Relaxed structures: HfY on amorphous HfO2

The learned potential PET-MAD made the oxide and the electrode by melting and quenching. DFT then relaxed the atoms toward forces of 0.1 eV/Å.

A periodic stack of oxide and electrode (Hf64O84Y22), relaxed in r2SCAN:
170
Lattice="10.5 0 0 0 10.5 0 0 0 25.7132" pbc="T T T"
Hf 5.541 0.15 0.134
O 9.03 2.992 0.079
Hf 6.967 6.985 0.76
O 6.93 9.13 0.782
O 1.476 2.32 0.988
O 0.793 7.674 1.098
O 5.608 5.571 1.202
O 3.132 5.895 1.349
O 9.22 0.661 1.53
O 4.482 9.713 1.548
O 0.814 4.694 1.602
O 6.23 1.104 1.935
O 8.542 6.708 1.873
O 1.766 10.272 1.871
Hf 10.415 9.385 1.986
Hf 1.414 6.423 2.63
O 5.982 7.568 2.748
Hf 1.831 3.263 2.753
Hf 6.606 9.544 2.828
Hf 4.585 5.987 2.913
O 8.647 9.01 3.11
Hf 3.253 9.591 3.134
Hf 8.951 1.762 3.214
O 3.31 1.951 3.173
O 3.145 7.607 3.251
Hf 5.252 2.029 3.46
O 5.37 4.038 3.484
O 0.536 8.09 3.507
O 2.642 4.941 3.691
O 0.253 2.828 3.837
Hf 8.89 6.994 3.805
O 10.336 5.606 3.962
O 4.995 10.38 4.006
O 10.175 0.41 4.078
O 7.54 0.662 4.138
O 8.077 3.352 4.105
O 2.169 10.04 4.792
O 7.545 6.009 4.891
O 4.829 5.984 5.023
O 7.037 8.866 5.011
Hf 9.63 4.09 5.308
Hf 8.889 9.853 5.31
Hf 6.357 4.311 5.444
O 5.601 2.091 5.474
Hf 1.245 1.253 5.644
O 9.59 7.985 5.565
Hf 1.135 8.44 5.695
Hf 5.948 0.072 5.953
O 2.299 3.062 6.027
Hf 3.131 5.005 5.954
O 1.994 6.7 6.045
Hf 6.048 7.307 5.978
O 10.087 2.375 6.344
O 4.861 8.898 6.264
O 0.139 10.164 6.502
O 7.968 3.971 6.691
O 4.775 4.152 6.826
O 7.835 0.161 6.858
O 10.377 5.084 6.886
Y 3.983 2.162 7.616
Y 8.164 2.123 7.897
Y 8.632 5.884 7.972
Y 0.915 3.415 8.075
Hf 1.856 6.823 8.238
Y 4.165 9.004 8.292
Hf 1.1 10.082 8.421
Y 5.104 5.535 8.662
Y 7.699 9.381 9.093
Hf 5.755 0.972 10.344
Hf 3.929 3.388 10.68
Hf 2.644 8.36 10.838
Hf 10.392 9.334 10.9
Y 9.693 1.914 11.044
Y 2.486 0.904 11.137
Y 0.913 5.234 11.093
Y 6.912 3.905 11.458
Y 8.308 6.893 11.714
Hf 4.002 6.019 11.794
Hf 5.542 8.7 11.784
Hf 7.911 10.202 12.482
Hf 0.655 7.798 13.161
Hf 5.322 1.621 13.277
Y 2.599 3.408 13.516
Hf 3.214 9.361 13.656
Hf 0.338 0.276 13.88
Hf 10.221 4.965 13.95
Hf 8.414 2.047 14.227
Y 5.695 5.754 14.344
Hf 2.706 6.513 14.587
Y 8.658 7.728 15.061
Y 6.125 9.873 15.275
Hf 3.466 1.054 15.681
Hf 8.258 4.466 15.721
Hf 1.429 8.867 15.907
Hf 0.368 2.732 16.056
Hf 6.031 2.551 16.4
Hf 9.253 0.158 16.598
Y 3.3 4.253 16.628
Y 0.263 5.875 17.083
Y 6.628 5.924 17.745
Y 4.163 8.225 17.78
Y 1.786 0.54 18.084
O 6.412 2.384 18.498
Y 8.658 2.829 18.535
O 8.437 0.325 18.61
Hf 6.428 0.386 19.011
Hf 4.387 2.774 19.089
O 3.12 4.461 19.272
O 0.337 5.436 19.301
O 5.622 9.1 19.329
Hf 1.232 3.551 19.425
O 5.081 6.639 19.356
O 7.71 6.99 19.41
O 2.578 1.93 19.733
Hf 9.901 0.017 19.934
O 10.19 2.131 20.248
O 4.9 1.037 20.327
O 8.387 4.327 20.33
Hf 9.285 6.156 20.324
O 1.47 10.207 20.273
O 5.443 4.044 20.435
O 9.991 8.393 20.517
Hf 6.419 7.82 20.672
Hf 4.084 5.598 20.762
O 7.426 1.472 20.873
Hf 1.546 8.228 20.95
Hf 3.162 0.508 21.131
O 2.333 6.41 21.334
Hf 6.999 3.348 21.402
O 1.269 3.608 21.58
O 7.338 9.456 21.553
O 3.268 9.098 21.823
O 9.964 0.226 22.005
O 10.412 6.035 22.039
O 8.111 7.018 22.043
O 5.059 7.101 22.013
Hf 10.435 2.212 22.38
O 3.691 4.47 22.515
Hf 9.211 8.794 22.579
O 2.739 1.509 22.734
Hf 6.991 0.572 22.796
O 0.787 8.521 22.821
O 5.792 2.342 22.91
Hf 1.628 5.135 22.887
O 7.492 4.506 22.966
O 8.473 2.112 23.219
O 10.244 3.961 23.538
Hf 9.039 5.823 23.601
Hf 4.163 8.305 23.553
Hf 3.943 2.813 23.72
O 5.429 9.943 23.81
O 8.334 10.058 23.932
O 2.788 6.752 24.103
O 9.373 7.703 24.308
O 0.501 1.617 24.444
Hf 7.244 3.489 24.683
O 2.443 4.008 24.653
O 0.485 5.825 24.705
Hf 0.972 7.87 24.799
O 2.66 9.271 24.774
O 5.264 7.218 24.929
O 5.235 3.908 24.974
O 7.004 1.399 25.105
Hf 9.142 0.926 25.214
O 7.793 5.454 25.241
O 3.855 1.327 25.308
Hf 4.124 5.599 25.39
Hf 0.483 3.763 25.537
Hf 1.965 0.527 25.63
O 0.119 9.836 25.595

A periodic stack of oxide and electrode (Hf64O84Y22), relaxed in r2SCAN:
170
Lattice="10.5 0 0 0 10.5 0 0 0 25.6212" pbc="T T T"
O 0.622 1.31 0.105
O 6.516 9.138 0.162
O 4.54 1.023 0.449
O 9.182 8.12 0.389
Hf 7.074 0.604 0.534
O 6.614 2.55 0.617
O 0.882 5.934 0.969
Hf 2.386 7.571 0.987
O 3.67 9.131 1.052
O 4.085 3.372 1.494
O 6.837 7.047 1.712
O 9.427 3.421 1.784
O 2.272 1.031 1.865
O 4.003 6.628 1.912
Hf 5.362 8.456 1.874
Hf 0.062 1.569 2.031
O 8.358 1.044 2.084
O 5.961 10.367 2.319
O 6.275 4.646 2.43
Hf 9.747 8.108 2.412
O 1.266 8.562 2.353
Hf 4.228 1.427 2.467
Hf 0.131 4.851 2.558
O 9.147 6.242 2.657
Hf 7.528 3.076 2.753
Hf 4.217 4.81 2.953
O 0.901 2.983 3.168
O 8.33 9.032 3.333
O 0.174 0.259 3.589
O 6.024 1.958 3.565
O 2.241 5.233 3.579
Hf 7.031 6.168 3.652
O 3.645 10.487 3.821
O 5.726 8.035 3.878
Hf 7.303 0.202 3.978
O 3.567 2.852 4.098
O 8.035 4.401 4.238
Hf 1.779 9.63 4.264
O 8.499 1.775 4.441
O 0.198 7.813 4.382
O 0.148 5.013 4.634
O 5.25 5.43 4.624
O 2.869 7.829 4.662
Hf 1.721 3.413 4.964
Hf 1.545 6.424 5.272
O 8.141 6.8 5.307
O 1.793 1.431 5.479
Hf 4.613 8.532 5.496
Hf 10.042 1.071 5.582
Hf 4.056 1.236 5.606
O 5.778 10.429 5.552
O 8.407 10.097 5.772
Hf 9.374 8.298 5.911
Hf 9.017 4.932 6.01
O 0.548 9.672 5.999
O 3.182 9.852 6.094
O 10.274 3.047 6.179
O 2.423 4.862 6.324
O 4.69 2.888 6.618
O 10.42 6.554 6.67
Hf 5.173 4.925 6.82
O 4.722 7.062 6.821
O 7.147 4.728 6.859
Y 7.024 0.005 7.571
Y 1.917 10.19 7.823
Y 9.947 2.663 8.504
Hf 4.507 2.316 8.656
Y 2.324 4.753 8.684
Hf 4.207 7.399 8.811
Hf 7.607 4.579 8.912
Y 10.171 6.774 8.88
Hf 5.072 4.834 10.01
Y 9.485 10.135 10.016
Hf 4.798 10.186 10.07
Y 7.07 7.587 10.163
Hf 7.097 1.875 10.344
Y 1.875 1.598 10.667
Hf 10.119 4.534 11.114
Y 1.828 8.142 11.264
Y 4.782 2.317 12.199
Hf 2.388 4.449 12.179
Hf 7.452 4.601 12.268
Hf 9.348 1.957 12.447
Y 4.721 6.823 12.449
Hf 9.403 7.137 12.612
Y 7.029 9.939 12.834
Hf 10.257 9.728 13.53
Hf 1.794 1.578 13.685
Hf 3.765 9.598 13.763
Y 10.138 4.556 14.349
Hf 7.065 2.55 14.577
Hf 4.25 4.356 14.565
Y 1.898 6.974 14.57
Y 6.927 6.498 14.953
Hf 9.839 1.522 15.508
Y 4.421 1.331 15.786
Hf 1.606 10.113 15.91
Hf 9.73 7.878 16.009
Y 7.301 10.081 16.253
Hf 1.909 2.974 16.385
Y 4.286 7.819 16.668
Hf 8.346 3.939 16.993
Y 5.284 4.283 17.693
Y 0.713 5.747 18.106
Hf 7.687 6.656 18.089
O 6.812 10.488 18.429
Hf 0.057 1.725 18.529
O 1.62 3.108 18.503
O 9.038 3.056 18.866
Y 8.988 9.247 18.997
Hf 7.29 1.856 19.155
Y 2.147 9.222 19.217
Hf 3.18 1.924 19.32
O 4.252 8.094 19.28
O 5.229 2.651 19.355
O 7.055 8.107 19.561
O 3.906 0.099 19.668
O 4.763 5.225 19.68
O 9.185 0.789 19.915
O 1.437 0.852 19.903
O 1.892 6.813 19.916
Hf 5.624 9.629 19.906
Hf 8.645 4.689 20.079
O 0.049 5.149 20.117
Hf 3.713 6.645 20.597
O 6.443 0.807 20.873
O 7.305 3.31 21.076
Hf 5.158 3.808 21.112
O 3.392 2.704 21.233
Hf 0.236 6.81 21.318
O 9.283 8.495 21.272
Hf 0.121 0.081 21.369
Hf 7.531 7.419 21.449
O 1.464 8.865 21.449
O 5.956 8.843 21.811
O 3.669 4.982 22.02
O 8.77 5.747 21.972
O 6.121 5.823 22.201
O 0.785 2.039 22.3
O 3.7 7.535 22.441
Hf 7.218 1.575 22.538
O 8.934 0.528 22.586
O 1.168 5.377 22.596
Hf 2.252 3.444 22.905
O 5.805 3.164 23.152
Hf 7.548 4.654 23.344
Hf 2.09 8.538 23.414
O 0.579 10.217 23.432
O 0.15 7.513 23.464
O 8.483 2.895 23.604
O 7.752 8.155 23.64
Hf 4.41 5.957 23.728
Hf 5.513 9.218 23.776
O 3.609 9.802 23.928
O 6.309 0.578 24.007
Hf 10.175 1.793 23.992
O 3.006 1.984 24.263
Hf 9.476 9.133 24.267
O 0.613 3.668 24.37
O 3.523 4.36 24.488
Hf 0.412 5.661 24.515
O 2.51 6.808 24.636
O 8.829 5.651 24.686
O 5.297 7.468 24.735
O 6.256 5.239 24.783
O 8.826 0.347 25.132
Hf 4.757 2.888 25.202
Hf 7.318 7.015 25.407
O 1.463 9.051 25.368
Hf 2.563 0.372 25.567

A periodic stack of oxide and electrode (Hf64O84Y22), relaxed in r2SCAN:
170
Lattice="10.5 0 0 0 10.5 0 0 0 25.2025" pbc="T T T"
O 1.239 0.71 0.114
O 7.751 2.897 0.36
Hf 1.227 4.379 0.374
Hf 6.215 9.338 0.452
O 9.988 5.614 0.768
O 7.447 5.443 0.923
O 4.704 2.575 1.013
O 10.42 2.956 1.027
O 2.07 6.121 1.218
O 7.742 7.928 1.21
O 4.44 10.383 1.236
O 4.66 5.968 1.352
O 10.08 9.364 1.429
Hf 6.593 1.675 1.48
Hf 0.064 0.963 1.724
Hf 8.787 4.104 1.802
Hf 1.083 7.892 1.809
O 2.138 9.597 1.879
O 7.358 10.33 1.889
O 2.501 3.865 2.045
O 5.399 8.271 2.017
Hf 6.433 6.517 2.334
O 8.437 2.184 2.696
O 1.585 1.546 2.754
Hf 3.59 2.298 2.919
Hf 3.354 5.568 2.929
Hf 8.66 9.076 2.92
Hf 3.9 9.251 2.947
O 2.704 7.628 3.202
O 5.582 1.481 3.284
O 10.145 7.503 3.254
O 10.052 4.672 3.404
O 7.474 4.868 3.382
O 10.059 0.14 3.649
O 4.512 3.922 3.676
O 7.577 7.561 3.81
O 3.473 0.422 4.078
O 5.171 6.221 4.056
Hf 9.001 6.154 4.505
O 2.009 5.686 4.569
O 5.158 9.025 4.622
O 7.744 10.207 4.645
Hf 1.449 0.764 4.73
Hf 8.687 1.508 4.665
O 2.533 2.693 4.824
Hf 0.871 4.081 4.945
Hf 6.065 4.341 4.92
Hf 5.736 0.376 5.003
O 10.456 2.26 5.163
O 7.009 2.535 5.215
O 1.557 9.384 5.518
Hf 1.578 7.431 5.731
O 7.19 5.86 5.837
Hf 5.664 7.445 5.834
O 9.8 4.913 5.962
O 9.805 7.491 5.984
O 3.577 7.321 6.183
O 4.829 1.176 6.596
O 5.125 3.917 6.727
Hf 3.225 2.633 6.945
O 1.533 3.954 6.912
Y 8.729 9.395 6.879
Y 6.786 2.224 7.566
Y 10.386 2.42 7.614
Y 8.721 5.968 7.694
Y 1.674 10.224 7.743
Hf 3.642 7.373 8.235
Hf 4.639 10.472 8.373
Hf 5.09 4.827 8.617
Hf 1.874 4.767 8.843
Hf 6.434 8.195 8.76
Hf 2.571 1.929 9.791
Y 1.226 8.202 10.129
Hf 7.081 0.409 10.212
Hf 10.127 0.436 10.233
Y 8.207 3.579 10.312
Hf 8.477 8.352 11.082
Hf 10.192 5.913 11.19
Hf 6.552 6.094 11.179
Y 5.193 2.73 11.311
Y 4.804 9.041 11.272
Y 3.248 5.673 11.434
Y 0.521 3.122 11.874
Hf 2.214 0.302 12.271
Hf 8.636 0.378 12.763
Hf 8.504 5.607 13.61
Y 0.089 8.603 13.634
Hf 3.23 2.611 13.829
Hf 5.798 0.749 13.891
Hf 7.864 2.883 13.961
Y 3.288 7.907 13.996
Y 6.861 8.163 13.995
Y 5.205 4.972 14.148
Y 1.019 5.2 14.389
Hf 0.515 1.391 14.547
Hf 3.25 0.218 15.268
Hf 8.371 0.476 15.636
Hf 6.997 5.718 16.521
Y 9.394 3.726 16.762
Y 9.411 7.539 16.839
Y 5.862 2.519 16.858
Y 2.502 3.298 17.029
Y 5.46 8.721 17.066
Hf 1.152 10.23 17.141
Y 2.168 7.163 17.202
O 4.294 3.57 18.317
O 6.166 6.555 18.269
O 3.844 7.488 18.617
O 0.561 6.843 18.701
O 0.381 0.217 18.987
O 1.611 2.982 18.989
O 8.773 8.3 18.976
O 6.198 1.968 19.133
O 9.672 3.773 19.144
Hf 4.396 5.551 19.086
O 5.73 9.464 19.202
Hf 1.005 5.019 19.474
Hf 3.5 9.25 19.532
Hf 0.254 8.68 19.561
Hf 7.694 3.425 19.701
Hf 7.312 7.252 19.799
O 3.217 0.796 19.963
O 8.575 1.569 19.968
Hf 0.182 1.958 19.978
Hf 4.351 2.562 20.139
Hf 6.773 0.357 20.376
O 5.67 4.189 20.454
O 2.926 5.087 20.479
O 8.057 5.609 20.696
O 1.96 8.612 20.745
O 5.607 6.704 21.038
O 0.643 3.761 21.297
O 5.282 1.214 21.369
O 0.406 6.269 21.387
O 7.205 8.751 21.358
O 10.069 9.076 21.54
O 4.249 9.315 21.629
O 1.073 1.221 21.696
O 7.847 3.474 21.837
Hf 3.142 0.52 22.019
O 3.44 2.917 22.031
O 7.636 0.596 22.228
Hf 6.399 5.028 22.241
Hf 9.612 4.809 22.252
Hf 2.218 4.675 22.415
Hf 1.127 7.944 22.643
Hf 5.527 8.095 22.553
O 2.735 6.689 22.876
Hf 8.658 9.431 22.875
O 1.913 9.829 23.177
O 9.598 2.961 23.41
O 8.077 5.688 23.355
O 5.9 3.388 23.47
O 5.34 6.274 23.545
Hf 0.468 1.514 23.596
Hf 7.702 2.129 23.605
O 0.592 5.161 23.676
O 9.864 7.93 23.849
O 3.764 0.92 23.916
O 7.13 8.476 23.95
O 9.28 0.473 24.085
O 1.844 2.926 24.126
Hf 4.156 2.843 24.302
O 3.27 4.712 24.386
O 4.532 8.593 24.441
O 6.5 0.748 24.829
Hf 3.642 6.66 24.83
Hf 8.612 6.734 24.989
O 1.987 8.066 25.003
Hf 2.833 9.95 25.118

A periodic stack of oxide and electrode (Hf64O84Y22), relaxed in r2SCAN:
170
Lattice="10.5 0 0 0 10.5 0 0 0 25.1575" pbc="T T T"
Hf 1.428 10.151 0.054
O 9.904 0.516 0.27
Hf 5.723 4.714 0.324
O 9.293 8.492 0.271
O 5.285 0.648 0.406
Hf 3.75 7.287 0.745
O 1.658 1.641 0.816
Hf 3.66 1.988 0.765
Hf 7.681 7.285 0.78
O 9.23 3.095 0.998
O 3.054 9.171 1.121
O 7.573 0.11 1.175
O 9.513 6.173 1.197
O 1.943 6.3 1.258
O 5.626 8.04 1.27
Hf 7.482 2.17 1.567
O 4.506 5.543 1.847
O 7.061 5.544 1.789
O 5.588 3.012 1.952
O 0.798 9.636 2.042
Hf 5.7 9.943 2.035
Hf 9.321 10.007 2.309
O 3.186 3.238 2.359
O 3.933 0.666 2.505
Hf 9.401 4.568 2.468
O 7.838 8.467 2.563
O 0.782 3.948 2.795
Hf 2.502 5.183 2.886
O 9.017 1.346 2.979
O 7.698 3.565 3.126
Hf 2.541 9.643 3.096
Hf 5.958 4.985 3.447
O 6.416 0.818 3.535
Hf 4.353 2.273 3.78
O 4.881 9.193 3.789
O 8.882 5.793 4.032
O 1.86 0.715 4.269
O 9.475 9.341 4.272
Hf 0.844 2.512 4.375
O 4.062 5.396 4.356
O 6.267 6.768 4.38
Hf 8.201 7.642 4.39
O 1.402 5.836 4.633
Hf 4.2 7.431 4.73
Hf 8.124 2.386 4.777
O 2.823 3.216 4.819
O 5.796 3.345 4.781
O 2.384 8.636 4.887
Hf 5.915 10.174 5.408
O 4.438 1.091 5.502
O 9.874 1.425 5.454
Hf 9.874 4.986 5.799
O 7.479 8.827 5.929
O 9.565 7.211 5.973
O 7.391 0.918 6.189
O 0.83 3.488 6.184
O 8.235 3.796 6.193
Hf 2.642 4.758 6.215
Hf 1.178 7.584 6.231
Hf 9.248 10.205 6.163
O 4.673 8.851 6.312
O 3.211 6.732 6.446
Y 2.746 10.409 6.399
O 0.579 9.571 6.69
Y 5.153 2.605 7.081
O 0.925 5.747 7.116
Y 8.136 7.339 7.742
Y 4.101 7.757 8.239
Y 1.175 2.639 8.327
Y 8.121 3.857 8.46
Y 6.94 0.161 8.973
Hf 0.16 5.668 8.997
Y 0.738 9.474 9.003
Hf 3.786 4.174 9.436
Hf 3.618 0.983 9.851
Hf 6.398 5.859 10.302
Y 9.504 1.528 10.835
Hf 6.189 2.873 10.836
Y 8.697 8.096 10.934
Y 1.97 6.858 11.113
Hf 8.998 4.728 11.639
Y 4.956 8.686 11.648
Y 1.798 2.985 11.737
Hf 1.963 10.123 12.137
Y 4.294 5.221 12.537
Y 7.284 0.295 12.668
Hf 4.353 1.257 12.921
Hf 7.087 6.471 13.268
Hf 10.295 7.35 13.44
Hf 9.831 2.766 13.836
Hf 1.324 5.008 14.007
Hf 10.178 10.276 13.972
Y 6.699 3.35 14.06
Hf 2.63 7.859 14.337
Hf 8.14 8.585 14.906
Hf 5.195 9.427 14.955
Hf 2.353 0.331 15.147
Hf 3.639 3.542 15.108
Hf 4.91 6.463 15.572
Y 9.252 5.543 15.857
Y 8.149 1.039 16.273
Hf 0.347 8.488 16.434
Y 0.903 2.713 16.62
Hf 2.166 5.805 16.927
Hf 3.415 8.536 17.127
Y 4.624 1.338 17.244
Y 6.219 4.382 17.641
Y 6.819 8.122 17.714
O 9.626 1.607 17.909
O 6.816 2.015 17.936
O 0.309 9.039 18.479
Hf 0.482 0.462 18.888
O 7.965 4.228 19.033
O 2.269 5.66 19.233
O 6.316 6.375 19.194
O 4.047 8.354 19.232
Hf 8.251 2.284 19.318
O 4.817 4.278 19.44
Hf 0.465 7.143 19.362
O 4.552 1.086 19.492
O 6.626 9.485 19.505
Hf 4.264 6.29 19.551
O 8.899 7.668 19.786
Hf 1.294 3.932 19.907
O 9.031 0.319 20.128
O 10.126 5.45 20.339
Hf 8.035 5.822 20.301
Hf 4.77 9.823 20.35
O 10.115 2.752 20.509
Hf 4.896 2.734 20.669
O 1.191 0.629 20.823
O 6.953 2.202 20.938
O 1.457 7.776 20.921
Hf 7.902 9.013 20.945
O 2.89 2.847 21
O 4.169 6.695 21.678
O 7.243 7.159 21.674
Hf 9.978 1.069 21.797
O 1.531 4.735 21.831
O 3.286 9.709 21.843
O 8.096 4.564 21.96
O 5.968 9.295 21.971
O 4.657 1.274 22.248
Hf 2.554 1.221 22.336
O 5.284 3.887 22.412
Hf 10.113 4.776 22.501
Hf 2.55 7.878 22.519
O 9.048 9.82 22.476
Hf 7.144 2.942 22.883
O 9.35 2.589 23.143
Hf 5.839 7.228 23.144
Hf 3.228 4.532 23.15
O 9.912 6.573 23.155
O 0.767 0.746 23.399
O 7.06 0.916 23.533
O 2.055 2.87 23.534
Hf 5.136 10.348 23.646
O 2.246 6.226 23.777
O 4.271 8.405 23.933
O 1.308 8.491 24.119
O 3.184 0.488 24.257
O 4.592 5.939 24.306
O 6.891 8.704 24.299
O 7.006 6.092 24.427
Hf 8.39 10.053 24.361
O 0.257 4.542 24.473
Hf 0.23 2.522 24.802
O 4.093 3.573 24.825
O 6.961 3.205 24.897
Hf 0.399 6.643 24.882

A periodic stack of oxide and electrode (Hf64O84Y22), relaxed in r2SCAN:
170
Lattice="10.5 0 0 0 10.5 0 0 0 25.4021" pbc="T T T"
Hf 6.274 4.005 0.13
Hf 1.373 1.427 0.289
Hf 2.494 4.49 0.37
Hf 5.218 10.411 0.422
Hf 0.101 8.442 0.533
O 8.077 5.309 0.669
Hf 8.178 1.181 0.842
O 6.107 1.977 0.86
O 1.5 9.987 0.86
O 0.337 4.83 1.082
O 10.104 1.802 1.19
O 9.204 9.78 1.19
O 1.733 7.586 1.383
O 2.277 2.685 1.581
O 7.191 7.438 1.74
O 2.769 5.391 2.042
O 6.894 10.394 2.039
O 5.926 4.606 2.087
O 4.424 9.422 2.134
O 9.908 7.47 2.229
O 8.034 2.863 2.346
Hf 2.507 9.133 2.47
Hf 10.057 3.295 2.593
Hf 7.588 5.665 2.665
Hf 1.046 6.128 2.787
Hf 8.365 8.794 2.819
O 4.519 1.405 2.887
Hf 6.031 2.818 3.075
O 9.42 5.071 3.329
O 1.897 0.409 3.361
Hf 2.792 2.381 3.527
O 1.256 3.887 3.684
Hf 5.569 10.341 3.761
O 1.978 7.851 3.905
O 9.785 2.019 4.117
O 4.333 3.52 4.185
O 7.987 6.991 4.199
O 9.741 9.561 4.193
O 6.618 1.484 4.537
O 7.14 9.338 4.466
O 6.936 4.128 4.613
Hf 0.484 0.526 4.883
O 0.76 5.974 4.959
O 4.367 9.573 5.109
O 1.865 2.105 5.376
Hf 9.221 5.995 5.426
Hf 8.223 2.467 5.472
Hf 5.078 4.536 5.819
Hf 1.286 4.03 5.916
O 9.573 4.007 5.871
Hf 1.425 7.769 5.904
Hf 8.445 9.347 6.037
O 5.508 6.402 6.061
O 9.299 0.715 6.199
O 1.398 9.776 6.179
O 9.79 7.822 6.293
O 3.111 4.605 6.486
Hf 4.905 8.291 6.517
O 3.132 7.419 6.771
O 6.957 8.365 7.079
O 5.979 4.052 7.475
Y 2.156 0.024 8.127
Y 9.225 4.144 8.15
Y 6.67 6.221 8.15
Hf 8.944 1.197 8.261
Y 2.772 5.853 8.498
Y 10.024 7.353 8.568
Hf 6.866 9.604 8.797
Y 5.933 2.626 9.184
Y 1.042 2.642 10.022
Hf 4.618 8.32 10.125
Hf 9.512 9.974 10.452
Hf 1.762 8.724 10.562
Hf 9.972 5.365 11.01
Hf 7.819 7.623 11.001
Hf 3.624 0.556 11.13
Hf 5.364 5.689 11.217
Hf 8.794 2.314 11.357
Hf 6.503 0.307 11.597
Hf 3.591 3.521 11.673
Hf 2.421 6.252 11.768
Hf 0.924 0.54 12.505
Hf 0.003 7.947 12.678
Hf 6.07 8.107 13.04
Y 6.251 3.081 13.225
Hf 3.188 9.009 13.246
Y 0.78 3.829 13.428
Hf 8.561 10.072 13.4
Y 8.359 5.815 13.692
Hf 3.335 1.488 14.146
Y 4.085 5.311 14.306
Hf 5.88 0.159 14.618
Y 8.685 2.407 15.186
Y 0.603 10.35 15.516
Y 1.45 7.048 15.653
Hf 8.505 7.991 16.025
Y 5.178 8.168 15.969
Hf 6.718 5.494 16.283
Y 1.922 3.088 16.64
Y 5.231 2.793 16.846
Y 9.682 5.131 16.969
Y 7.966 0.167 17.553
Y 3.327 10.396 17.576
O 5.852 4.929 18.05
O 1.005 6.448 18.161
Y 3.911 5.923 18.288
Hf 10.446 8.241 18.275
Hf 7.354 7.604 18.996
O 2.061 1.405 19.113
O 10.264 10.223 19.095
O 7.928 1.855 19.248
Y 10.232 2.205 19.21
O 5.465 2.703 19.15
Hf 7.335 4.001 19.202
O 9.478 4.374 19.241
O 5.199 7.562 19.35
O 4.638 0.051 19.401
O 2.569 8.971 19.49
O 7.384 9.704 19.55
Hf 3.368 2.893 19.702
Hf 0.827 5.106 19.682
O 9.197 7.865 19.911
O 3.058 4.905 20.221
Hf 6.151 1.068 20.3
O 7.144 5.87 20.289
Hf 1.523 10.372 20.418
Hf 4.331 8.845 20.535
O 1.049 3.385 20.829
Hf 9.079 9.845 20.817
O 10.37 1.064 21.221
O 7.296 3.531 21.317
O 1.107 6.406 21.258
O 4.767 2.097 21.465
O 0.499 9.034 21.523
O 5.669 9.809 21.626
O 7.708 0.722 21.786
O 2.606 0.524 21.99
Hf 6.603 5.305 22.134
Hf 2.518 5.295 22.294
O 4.578 5.736 22.294
O 3.409 8.282 22.365
O 8.653 8.738 22.496
Hf 0.869 2.309 22.601
Hf 10.374 7.473 22.701
O 2.713 3.349 22.77
O 9.609 3.189 22.955
Hf 7.83 2.356 23.052
O 6.365 7.552 23.158
Hf 6.939 9.692 23.177
Hf 4.367 2.274 23.445
O 0.467 5.572 23.436
O 6.093 3.482 23.482
O 8.069 5.504 23.482
Hf 2.477 9.78 23.627
O 0.866 0.67 23.876
O 5.618 0.707 23.878
Hf 4.44 7.182 23.888
O 1.072 8.379 24.033
O 8.152 0.648 24.298
O 2.903 5.909 24.271
O 1.009 3.214 24.646
Hf 9.698 4.612 24.635
O 9.386 7.334 24.717
O 3.311 0.951 24.823
O 3.964 8.948 24.831
O 8.147 3.071 25.016
O 5.667 5.969 25.049
Hf 7.391 7.082 25.073
O 6.593 9.075 25.137
O 4.215 3.59 25.166
